Relaxed structures: Imm2 Cu2SnTe3(010) on Fm-3m Cu(110)

3 cells of Cu2SnTe3(010) on 9 of Cu(110), with [101] along [1-1-4]; the film is strained by +2.4% and +0.5% in the plane and −1.2% along its normal. The learned potential PET-MAD placed the film on the substrate, for up to three pairs of terminations. DFT then relaxed up to 6 Å on each side of the interface, with the rest of the substrate held and the rest of the film rigid, and the same atoms of each slab alone.

The interface (102 Cu, 6 Sn and 18 Te atoms), relaxed in r2SCAN+rVV10:
126
Lattice="2.5239 7.1388 0 -10.0957 3.5694 0 0 0 38.4" pbc="T T F"
Cu -3.782 1.783 7.427
Cu -1.258 1.783 7.427
Cu -8.83 5.352 7.427
Cu -6.306 5.352 7.427
Cu -3.782 5.352 7.427
Cu -1.258 5.352 7.427
Cu 1.266 5.352 7.427
Cu -6.306 8.921 7.427
Cu -3.782 8.921 7.427
Cu -10.092 3.568 8.562
Cu -7.568 3.568 8.562
Cu -5.044 3.568 8.562
Cu -2.52 3.568 8.562
Cu 0.004 3.568 8.562
Cu -7.568 7.137 8.562
Cu -5.044 7.137 8.562
Cu -2.52 7.137 8.562
Cu 0.004 7.137 8.562
Cu -3.781 1.785 9.859
Cu -1.257 1.785 9.859
Cu -8.829 5.354 9.859
Cu -6.305 5.354 9.859
Cu -3.781 5.354 9.859
Cu -1.257 5.354 9.859
Cu 1.267 5.354 9.859
Cu -6.305 8.924 9.859
Cu -3.781 8.924 9.859
Cu -10.094 3.569 11.095
Cu -7.57 3.569 11.095
Cu -5.046 3.569 11.095
Cu -2.523 3.569 11.095
Cu 0.001 3.569 11.095
Cu -7.57 7.139 11.095
Cu -5.046 7.139 11.095
Cu -2.523 7.139 11.095
Cu 0.001 7.139 11.095
Cu -3.786 1.785 12.333
Cu -1.262 1.785 12.333
Cu -8.834 5.354 12.333
Cu -6.31 5.354 12.333
Cu -3.786 5.354 12.333
Cu -1.262 5.354 12.333
Cu 1.262 5.354 12.333
Cu -6.31 8.924 12.333
Cu -3.786 8.923 12.333
Cu -0.001 0.005 13.593
Cu -7.573 3.57 13.586
Cu -5.05 3.572 13.61
Cu -2.532 3.569 13.602
Cu -0.001 3.568 13.593
Cu -7.578 7.13 13.592
Cu -5.043 7.126 13.594
Cu -2.527 7.132 13.603
Cu 0.004 7.141 13.598
Cu -6.311 8.912 14.83
Cu -3.786 8.914 14.842
Cu -3.785 1.781 14.863
Cu -1.268 1.793 14.87
Cu -6.315 5.348 14.865
Cu -3.796 5.346 14.89
Cu -1.263 5.35 14.857
Cu 1.264 5.35 14.851
Cu -8.837 5.351 14.857
Cu -7.575 3.558 16.087
Cu -5.043 3.554 16.148
Cu -2.531 3.584 16.136
Cu -0.007 3.565 16.103
Cu -7.58 7.133 16.11
Cu -5.055 7.129 16.117
Cu -2.523 7.128 16.119
Cu 0.003 7.128 16.11
Cu 2.518 7.138 16.091
Cu -6.322 8.927 17.312
Cu -3.775 8.901 17.347
Cu -3.765 1.793 17.392
Cu -1.298 1.777 17.389
Cu -6.311 5.332 17.351
Cu 1.248 5.337 17.382
Cu -8.839 5.361 17.379
Cu -3.799 5.367 17.448
Cu -1.258 5.361 17.361
Cu -0.07 0.066 18.567
Cu -7.564 3.503 18.578
Cu -0.003 3.482 18.612
Cu -7.582 7.132 18.627
Cu -5.04 7.214 18.648
Cu -2.525 7.234 18.611
Cu -0.038 7.164 18.612
Cu -4.972 3.385 18.715
Cu -2.528 3.558 18.662
Cu -1.327 1.718 19.922
Cu -8.912 5.307 19.924
Te -6.205 5.171 20.031
Cu -3.627 5.494 20.014
Te -6.548 9.064 20.116
Te -1.071 5.223 20.19
Sn -4.978 2.125 21.671
Te 0.151 7.959 22.187
Sn -0.959 3.276 22.445
Te -3.784 6.702 22.362
Te -8.584 5.514 22.508
Sn -6.534 7.611 22.607
Te -5.333 3.326 24.359
Cu 0.559 6.595 24.431
Cu -3.704 5.286 24.529
Cu -7.767 4.072 24.551
Te -7.093 9.444 24.627
Te -1.206 4.778 24.742
Te -2.454 1.095 26.345
Te -8.343 5.854 26.345
Te -4.136 7.044 26.345
Cu -4.927 1.81 26.473
Cu -0.721 3 26.473
Cu -6.61 7.759 26.473
Te -5.32 3.181 28.636
Te -1.114 4.37 28.636
Te -7.003 9.13 28.636
Sn -7.925 4.357 28.662
Sn -3.719 5.547 28.662
Sn 0.488 6.737 28.662
Cu -0.601 2.554 30.307
Cu -6.49 7.314 30.307
Cu -2.283 8.503 30.307
Te -2.419 0.951 31.017
Te -8.309 5.71 31.017
Te -4.102 6.9 31.017

The strained slab of Imm2 Cu2SnTe3(010) alone (12 Cu, 6 Sn and 18 Te atoms), relaxed in r2SCAN+rVV10:
36
Lattice="2.5239 7.1388 0 -10.0957 3.5694 0 0 0 25.6" pbc="T T F"
Te -5.357 3.291 7.268
Te -1.151 4.481 7.268
Te -7.04 9.24 7.268
Cu -7.739 3.679 7.977
Cu -3.532 4.869 7.977
Cu 0.674 6.059 7.977
Sn -4.976 1.923 9.615
Sn -0.769 3.113 9.615
Te -8.258 5.495 9.633
Te -4.051 6.685 9.633
Sn -6.658 7.872 9.615
Te 0.155 7.875 9.634
Cu -7.865 4.131 11.792
Cu -3.658 5.32 11.792
Cu 0.549 6.51 11.792
Te -5.391 3.418 11.925
Te -1.185 4.608 11.925
Te -7.074 9.367 11.925
Te -2.446 1.034 13.693
Te -8.335 5.793 13.693
Te -4.129 6.983 13.693
Cu -4.92 1.75 13.821
Cu -0.713 2.939 13.821
Cu -6.602 7.699 13.821
Te -5.313 3.12 15.984
Sn -7.918 4.297 16.01
Te -1.106 4.31 15.984
Sn -3.711 5.487 16.01
Sn 0.495 6.676 16.01
Te -6.996 9.069 15.984
Cu -0.593 2.494 17.655
Cu -6.482 7.253 17.655
Cu -2.276 8.443 17.655
Te -2.412 0.891 18.365
Te -8.301 5.65 18.365
Te -4.095 6.839 18.365
